Relaxed point defects in Y2Si2O7 (P21/c)

Each is one defect in a periodic cell, named by the atoms that it adds and removes. Nearby atoms may have rearranged, and its site needn't be the most stable one. Unless it was free, the lattice is the bulk crystal's, which may come from another functional.

One interstitial Fe atom (FeO56Si16Y16, charge -2, atomic moments summing to 2 μB), loosely relaxed in r2SCAN:
89
Lattice="-8.8136 0 -5.5542 0 -10.8518 0 -1.1763 0 11.1256" pbc="T T T"
O -8.743 -10.796 -5.506
O -7.526 -5.006 -4.609
O -8.441 -8.638 -4.106
O -5.792 -10.355 -3.567
Si -8.405 -4.235 -3.477
Y -6.183 -1.691 -3.342
O -6.145 -7.474 -3.001
O -7.396 -3.416 -2.509
Y -7.337 -9.242 -2.229
Si -5.083 -6.682 -2.066
O -7.803 -0.57 -2.122
O -3.993 -7.68 -1.397
O -8.663 -7.605 -1.39
O -5.086 -2.152 -1.449
O -1.476 -6.117 -0.858
O -5.864 -5.88 -0.877
Si -8.637 -1.153 -0.842
Si -3.925 -1.211 -0.81
Y -1.612 -3.885 -0.627
Y -6.457 -3.728 -0.489
O -6.424 -8.902 -0.23
O -1.777 -8.932 -0.167
O -9.333 -10.698 -0.136
O -4.683 -0.054 0.069
O -2.897 -2 0.166
O -7.608 -1.847 0.191
Y -2.928 -7.06 0.49
Y -7.507 -6.94 0.504
O -8.062 -4.735 0.56
Si -5.446 -9.668 0.812
O -3.311 -4.871 0.775
Si -0.752 -9.647 0.852
O -4.295 -8.682 1.406
O -9.038 -8.554 1.35
O -0.695 -3.272 1.375
O -5.295 -3.195 1.376
O -6.331 -10.29 2.041
Si -4.193 -4.223 1.99
O -1.599 -10.339 2.075
Si -9.08 -4.413 2.064
Y -2.105 -1.703 2.244
Y -6.782 -1.683 2.268
O -6.714 -7.434 2.547
O -2.047 -7.409 2.584
O -4.991 -5.464 2.707
O -7.806 -3.543 2.811
O -0.428 -5.315 2.977
O -3.208 -3.506 3.066
Y -7.978 -9.167 3.254
Y -3.249 -9.245 3.307
O -3.763 -0.604 3.509
Si -1.058 -6.672 3.636
Si -5.727 -6.646 3.555
O -8.37 -0.524 3.554
O -9.673 -4.75 3.811
O -4.6 -7.643 4.155
O -9.274 -7.547 4.211
O -5.758 -2.276 4.186
O -1 -2.131 4.174
O -6.571 -6.006 4.808
Si -4.585 -1.31 4.75
Si -9.267 -1.161 4.762
O -1.929 -6.115 4.924
Y -7.34 -3.882 4.931
Y -2.19 -3.836 5.139
O -7.037 -8.937 5.312
O -2.419 -8.866 5.344
O -5.323 -0.106 5.59
O -8.31 -2.016 5.757
O -3.53 -2.028 5.751
Y -8.212 -7.118 6.077
Y -3.753 -7.041 6.151
O -3.976 -4.802 6.167
Si -1.335 -9.59 6.304
Si -6.068 -9.725 6.355
Fe -1.162 -6.403 6.827
O -6.097 -3.351 6.894
O -4.925 -8.771 6.991
O -1.262 -3.151 7.047
Si -4.858 -4.249 7.423
O -2.105 -10.329 7.546
Y -2.691 -1.65 7.805
O -2.62 -7.436 8.049
O -5.439 -5.658 8.069
O -3.911 -3.491 8.509
Y -3.695 -9.172 8.86
Si -1.482 -6.404 9.057
O -4.276 -0.502 9.087
O -1.656 -2.044 9.716

One interstitial Fe atom (FeO56Si16Y16, charge -4), loosely relaxed in r2SCAN:
89
Lattice="-8.8136 0 -5.5542 0 -10.8518 0 -1.1763 0 11.1256" pbc="T T T"
O -8.468 -8.676 -4.134
O -7.388 -5.149 -4.049
O -5.823 -10.342 -3.576
Y -6.212 -1.644 -3.347
Si -8.413 -4.222 -3.247
O -6.119 -7.528 -3.069
O -7.448 -3.252 -2.371
Y -7.361 -9.174 -2.216
Si -5.073 -6.701 -2.151
O -7.835 -0.516 -2.177
O -3.979 -7.693 -1.467
O -4.991 -2.033 -1.51
O -8.718 -7.524 -1.396
O -5.795 -5.836 -0.994
O -1.49 -6.134 -0.908
Si -8.608 -1.189 -0.895
Si -3.828 -1.128 -0.827
Y -1.604 -3.93 -0.596
Y -6.197 -3.705 -0.576
O -6.455 -8.941 -0.241
O -1.81 -8.924 -0.181
O -0.024 -0.013 0
O -2.848 -2.007 0.139
O -7.489 -1.791 0.107
O -4.592 -0.016 0.09
Y -2.983 -7.074 0.436
Y -7.894 -6.798 0.644
O -7.717 -4.517 0.618
O -3.351 -4.855 0.737
Si -5.461 -9.667 0.796
Si -0.782 -9.667 0.812
O -8.957 -8.761 1.304
O -4.334 -8.644 1.385
O -0.658 -3.364 1.395
O -5.263 -3.151 1.413
Si -8.996 -4.253 1.729
O -1.639 -10.362 2.029
O -6.294 -10.341 2.041
Si -4.2 -4.23 1.998
Y -6.863 -1.743 2.251
Y -2.111 -1.734 2.259
O -6.823 -7.378 2.56
O -2.068 -7.309 2.551
O -5.005 -5.479 2.684
O -7.999 -3.533 2.935
O -3.198 -3.54 3.059
Y -7.977 -9.217 3.228
Y -3.248 -9.274 3.258
O -0.578 -5.122 3.299
Si -5.748 -6.671 3.523
O -3.773 -0.631 3.51
O -8.407 -0.56 3.552
Si -1.164 -6.619 3.708
O -4.638 -7.727 4.041
O -0.967 -2.169 4.099
O -9.385 -7.766 4.185
O -5.783 -2.315 4.162
O -9.174 -5.262 4.693
Si -4.625 -1.336 4.738
Si -9.288 -1.22 4.753
O -6.435 -6.052 4.878
O -2.086 -6.187 4.991
Y -7.384 -3.962 5.01
O -2.406 -8.942 5.24
Y -2.168 -3.872 5.156
O -7.069 -8.934 5.296
O -0.578 -10.792 5.354
O -5.416 -0.145 5.554
O -8.328 -2.033 5.775
O -3.572 -2.018 5.764
Y -8.299 -7.067 6.022
Y -3.914 -7.01 6.056
O -4.045 -4.726 6.081
Si -1.339 -9.644 6.234
Si -6.11 -9.733 6.331
O -1.05 -2.826 6.845
O -4.933 -8.818 6.938
O -6.141 -3.357 6.97
Fe -1.403 -6.017 7.103
Si -4.857 -4.248 7.397
O -2.122 -10.363 7.481
O -2.663 -7.453 7.688
Y -2.662 -1.651 7.768
O -5.38 -5.726 7.953
O -3.899 -3.513 8.498
Y -3.57 -9.058 8.746
O -4.148 -0.423 9.107
Si -1.236 -6.28 9.231
O -1.618 -2.183 9.696

One interstitial Fe atom (FeO56Si16Y16, charge -3, atomic moments summing to 1.2 μB), loosely relaxed in r2SCAN:
89
Lattice="-8.8136 0 -5.5542 0 -10.8518 0 -1.1763 0 11.1256" pbc="T T T"
O -8.451 -8.671 -4.147
O -7.403 -5.158 -4.046
O -5.848 -10.352 -3.599
Y -6.194 -1.66 -3.365
Si -8.422 -4.218 -3.258
O -6.108 -7.531 -3.052
O -7.452 -3.252 -2.382
Y -7.365 -9.196 -2.246
O -7.803 -0.53 -2.154
Si -5.103 -6.701 -2.094
O -5.007 -2.078 -1.511
O -3.986 -7.677 -1.432
O -8.703 -7.517 -1.422
O -5.896 -5.918 -0.904
Si -8.6 -1.169 -0.875
Si -3.863 -1.131 -0.854
O -1.446 -6.091 -0.822
Y -1.647 -3.878 -0.571
Y -6.241 -3.714 -0.576
O -9.313 -10.729 -0.165
O -6.478 -8.851 -0.229
O -1.802 -8.93 -0.192
O -4.667 -10.832 -0.016
O -0.006 -0.02 0.004
O -7.522 -1.834 0.134
O -2.882 -1.959 0.155
Y -2.959 -7.073 0.457
Y -7.701 -6.863 0.519
O -7.816 -4.596 0.551
O -3.373 -4.846 0.72
Si -0.763 -9.664 0.797
Si -5.476 -9.641 0.767
O -9.01 -8.614 1.294
O -4.327 -8.658 1.37
O -0.665 -3.34 1.399
O -5.302 -3.172 1.398
Si -8.979 -4.282 1.746
O -6.325 -10.319 1.996
O -1.612 -10.35 2.029
Si -4.214 -4.224 1.983
Y -2.1 -1.701 2.249
Y -6.835 -1.711 2.256
O -6.833 -7.351 2.554
O -2.06 -7.313 2.551
O -4.99 -5.481 2.687
O -7.966 -3.544 2.888
O -3.211 -3.516 3.036
Y -3.237 -9.28 3.239
Y -8.006 -9.202 3.213
O -0.601 -5.103 3.293
Si -5.735 -6.676 3.519
O -8.394 -0.559 3.545
O -3.787 -0.625 3.497
Si -1.158 -6.615 3.703
O -4.637 -7.755 4.006
O -5.765 -2.336 4.143
O -0.988 -2.116 4.122
O -9.38 -7.762 4.209
O -9.085 -5.276 4.676
Si -4.619 -1.348 4.73
Si -9.275 -1.223 4.746
O -6.362 -6.055 4.904
O -2.082 -6.186 4.984
Y -7.337 -3.956 4.991
Y -2.179 -3.859 5.078
O -2.422 -8.948 5.24
O -7.064 -8.953 5.261
O -5.423 -0.188 5.571
O -3.553 -2.042 5.734
O -8.314 -2.051 5.757
Y -8.253 -7.068 6.036
Y -3.911 -7.067 6.021
Si -1.331 -9.601 6.241
O -3.897 -4.792 6.247
Si -6.124 -9.757 6.309
O -1.11 -2.934 6.842
O -4.954 -8.839 6.924
O -6.072 -3.348 6.92
Fe -1.473 -6.062 7.181
O -2.079 -10.348 7.496
Si -4.829 -4.242 7.46
O -2.748 -7.472 7.725
Y -2.661 -1.646 7.757
O -5.453 -5.632 8.092
O -3.887 -3.472 8.548
Y -3.626 -9.088 8.752
O -4.179 -0.455 9.065
Si -1.234 -6.275 9.311
O -1.613 -2.176 9.684

One interstitial Fe atom (FeO56Si16Y16, charge -1, atomic moments summing to 2.9 μB), loosely relaxed in r2SCAN:
89
Lattice="-8.8136 0 -5.5542 0 -10.8518 0 -1.1763 0 11.1256" pbc="T T T"
O -8.746 -10.816 -5.49
O -7.54 -4.978 -4.658
O -8.44 -8.631 -4.122
O -5.786 -10.332 -3.567
Si -8.407 -4.22 -3.499
Y -6.184 -1.666 -3.341
O -6.135 -7.459 -3.015
O -7.385 -3.413 -2.533
Y -7.337 -9.232 -2.248
Si -5.059 -6.681 -2.083
O -7.79 -0.556 -2.106
O -5.086 -2.147 -1.457
O -3.976 -7.676 -1.4
O -8.637 -7.57 -1.364
O -5.836 -5.875 -0.891
Si -8.644 -1.151 -0.848
Si -3.915 -1.213 -0.83
O -1.435 -6.155 -0.671
Y -1.65 -3.883 -0.594
Y -6.452 -3.72 -0.515
O -6.4 -8.907 -0.245
O -1.786 -8.947 -0.173
O -9.343 -10.701 -0.127
O -4.655 -0.041 0.039
O -2.905 -2.006 0.157
O -7.637 -1.867 0.193
Y -2.964 -7.073 0.544
Y -7.377 -6.945 0.471
O -8 -4.761 0.603
Si -5.443 -9.695 0.807
Si -0.753 -9.65 0.848
O -3.364 -4.872 0.755
O -9.035 -8.524 1.317
O -4.315 -8.706 1.437
O -0.705 -3.254 1.375
O -5.338 -3.19 1.377
O -6.362 -10.327 2.005
Si -9.05 -4.467 2.044
Si -4.227 -4.215 1.974
O -1.591 -10.325 2.085
Y -2.113 -1.681 2.224
Y -6.83 -1.714 2.277
O -6.722 -7.441 2.548
O -2.036 -7.412 2.608
O -5.012 -5.46 2.705
O -7.86 -3.593 2.896
O -0.428 -5.297 2.973
O -3.234 -3.489 3.035
Y -7.969 -9.188 3.253
Y -3.232 -9.245 3.322
O -3.75 -0.586 3.514
Si -1.043 -6.657 3.642
Si -5.737 -6.647 3.554
O -8.384 -0.533 3.555
O -4.599 -7.635 4.151
O -9.275 -7.521 4.162
O -5.739 -2.263 4.183
O -1.009 -2.115 4.15
O -6.562 -6.013 4.822
Si -4.571 -1.289 4.753
Si -9.265 -1.178 4.775
O -1.923 -6.109 4.934
Y -7.22 -3.854 4.99
Y -2.219 -3.821 5.06
O -7.035 -8.923 5.302
O -2.431 -8.84 5.379
O -5.318 -0.091 5.59
O -8.286 -2.021 5.761
O -3.517 -2.014 5.752
Y -8.228 -7.106 6.075
Y -3.807 -7.016 6.124
O -3.951 -4.791 6.175
Si -6.065 -9.71 6.35
Si -1.337 -9.591 6.305
Fe -1.112 -6.579 6.822
O -6.063 -3.33 6.914
O -4.917 -8.754 6.989
O -1.27 -3.266 6.982
Si -4.829 -4.237 7.437
O -2.081 -10.303 7.577
Y -2.641 -1.682 7.805
O -2.654 -7.289 8.108
O -5.413 -5.657 8.056
O -3.896 -3.48 8.524
Y -3.71 -9.193 8.873
O -4.257 -0.516 9.063
Si -1.578 -6.418 9.16
O -1.098 -4.779 9.215
O -1.645 -2.07 9.724

One interstitial Fe atom (FeO56Si16Y16, charge +1, atomic moments summing to 3 μB), loosely relaxed in r2SCAN:
89
Lattice="-8.8136 0 -5.5542 0 -10.8518 0 -1.1763 0 11.1256" pbc="T T T"
O -8.814 -0.01 -5.528
O -8.411 -8.651 -4.133
Si -8.355 -4.191 -3.6
O -5.798 -10.315 -3.513
Y -6.213 -1.635 -3.292
O -6.157 -7.437 -2.985
O -9.093 -5.434 -2.843
O -7.374 -3.444 -2.549
Y -7.365 -9.234 -2.236
Si -5.081 -6.673 -2.045
O -7.811 -0.561 -2.026
O -3.962 -7.644 -1.382
O -5.121 -2.157 -1.387
O -8.678 -7.561 -1.328
O -1.288 -5.958 -0.781
O -5.87 -5.884 -0.847
Si -8.673 -1.183 -0.788
Si -3.948 -1.212 -0.79
Y -1.777 -3.781 -0.486
Y -6.478 -3.728 -0.518
O -6.401 -8.892 -0.225
O -1.731 -8.868 -0.212
O -4.632 -10.828 0.018
O -2.956 -1.989 0.23
O -7.687 -1.935 0.258
Y -2.921 -7.064 0.519
Y -7.372 -7.02 0.494
O -8.041 -4.855 0.723
Si -5.41 -9.649 0.82
Si -0.738 -9.639 0.819
O -3.389 -4.877 0.768
O -9.016 -8.605 1.423
O -4.293 -8.639 1.438
O -5.402 -3.215 1.383
O -0.698 -3.206 1.386
O -6.3 -10.304 2.031
Si -8.918 -4.239 1.966
Si -4.256 -4.198 1.984
O -1.6 -10.28 2.056
Y -6.778 -1.643 2.295
Y -2.077 -1.613 2.274
O -6.753 -7.398 2.588
O -2.017 -7.416 2.552
O -9.632 -5.57 2.65
O -5.027 -5.411 2.768
O -7.948 -3.503 3.03
O -3.253 -3.43 3.001
Y -7.911 -9.225 3.321
Y -3.196 -9.186 3.349
Si -0.999 -6.626 3.525
O -8.397 -0.556 3.548
Si -5.738 -6.627 3.584
O -3.699 -0.516 3.572
O -9.292 -7.639 4.213
O -4.589 -7.613 4.17
O -5.683 -2.203 4.177
O -1.019 -2.152 4.181
O -1.883 -5.943 4.75
Si -9.25 -1.219 4.784
Si -4.553 -1.206 4.788
O -6.531 -6.008 4.881
Y -2.36 -3.756 5.032
Y -7.034 -3.798 5.065
O -7.045 -8.874 5.36
O -2.37 -8.76 5.45
O -0.586 -10.761 5.501
O -5.348 -0.042 5.608
O -8.234 -1.993 5.784
O -3.535 -1.952 5.809
Y -8.236 -7.06 6.112
Y -3.984 -6.968 6.193
O -4.034 -4.737 6.184
O -8.68 -4.858 6.295
Si -6.096 -9.686 6.396
Si -1.348 -9.633 6.379
Fe -1.343 -6.902 6.363
O -4.949 -8.741 7.049
O -6.05 -3.264 7.02
O -1.287 -3.28 6.964
Si -4.838 -4.21 7.505
O -2.158 -10.33 7.608
Y -2.65 -1.67 7.844
O -2.611 -7.415 8.088
O -5.419 -5.649 8.088
O -3.857 -3.504 8.578
Y -3.779 -9.265 8.892
O -4.262 -0.581 9.092
Si -1.615 -6.663 9.156
O -1.588 -2.198 9.738

One interstitial Fe atom (FeO56Si16Y16, charge +3, atomic moments summing to 4.8 μB), loosely relaxed in r2SCAN:
89
Lattice="-8.8136 0 -5.5542 0 -10.8518 0 -1.1763 0 11.1256" pbc="T T T"
O -8.434 -8.624 -4.097
Si -8.388 -4.165 -3.556
O -5.85 -10.276 -3.479
Y -6.196 -1.614 -3.319
O -6.182 -7.417 -2.943
O -7.364 -3.398 -2.569
Y -7.39 -9.239 -2.2
Si -5.036 -6.668 -2.073
O -7.8 -0.556 -2.024
O -3.917 -7.631 -1.4
O -5.134 -2.117 -1.398
O -8.692 -7.449 -1.093
O -5.743 -5.812 -0.866
Si -8.682 -1.182 -0.811
Si -3.939 -1.208 -0.797
Y -6.481 -3.672 -0.565
Y -1.777 -3.768 -0.477
O -6.367 -8.906 -0.226
O -1.705 -8.844 -0.232
O -4.569 -10.815 0.041
O -2.961 -2.003 0.218
O -7.732 -1.937 0.268
Y -2.882 -7.057 0.529
Y -7.039 -6.961 0.49
O -8.059 -4.943 0.637
Si -5.383 -9.668 0.832
Si -0.732 -9.632 0.812
O -3.355 -4.889 0.773
O -9.014 -8.575 1.39
O -4.299 -8.606 1.448
O -5.413 -3.226 1.35
O -0.727 -3.196 1.405
Si -8.901 -4.278 1.881
O -6.296 -10.313 2.029
O -1.619 -10.269 2.035
Si -4.267 -4.209 1.951
Y -6.78 -1.662 2.297
Y -2.125 -1.606 2.262
O -9.651 -5.703 2.419
O -6.799 -7.399 2.629
O -1.972 -7.373 2.64
O -5.077 -5.456 2.664
O -0.333 -5.313 2.908
O -7.949 -3.616 2.997
O -3.294 -3.449 3.002
Y -7.894 -9.264 3.342
Y -3.183 -9.182 3.339
O -8.393 -0.578 3.533
Si -5.734 -6.632 3.571
Si -1.002 -6.571 3.642
O -3.735 -0.483 3.618
O -4.569 -7.614 4.135
O -9.303 -7.629 4.17
O -5.704 -2.23 4.18
O -1.039 -2.131 4.159
Si -9.255 -1.217 4.78
Si -4.589 -1.224 4.81
O -6.423 -6.025 4.943
O -1.914 -5.998 4.95
Y -2.375 -3.711 5.001
Y -7.082 -3.798 5.085
O -0.61 -10.721 5.43
O -7.041 -8.88 5.361
O -2.328 -8.644 5.525
O -9.952 -10.826 5.583
O -5.417 -0.119 5.687
O -8.25 -2.007 5.778
O -3.542 -1.964 5.811
Y -8.252 -7.08 6.127
Y -4.24 -6.928 6.167
O -3.964 -4.737 6.21
O -8.751 -4.906 6.347
Si -6.128 -9.713 6.42
Si -1.349 -9.663 6.379
Fe -1.256 -7.049 6.386
O -1.283 -3.317 6.942
O -6.05 -3.289 7.004
O -4.965 -8.767 7.051
Si -4.821 -4.202 7.494
O -2.131 -10.337 7.615
Y -2.654 -1.698 7.848
O -2.59 -7.384 7.935
O -5.398 -5.692 7.996
O -3.872 -3.504 8.594
Y -3.788 -9.297 8.893
Si -1.627 -6.672 9.101
O -4.258 -0.579 9.078
O -1.593 -2.193 9.736
O -2.48 -5.942 10.243
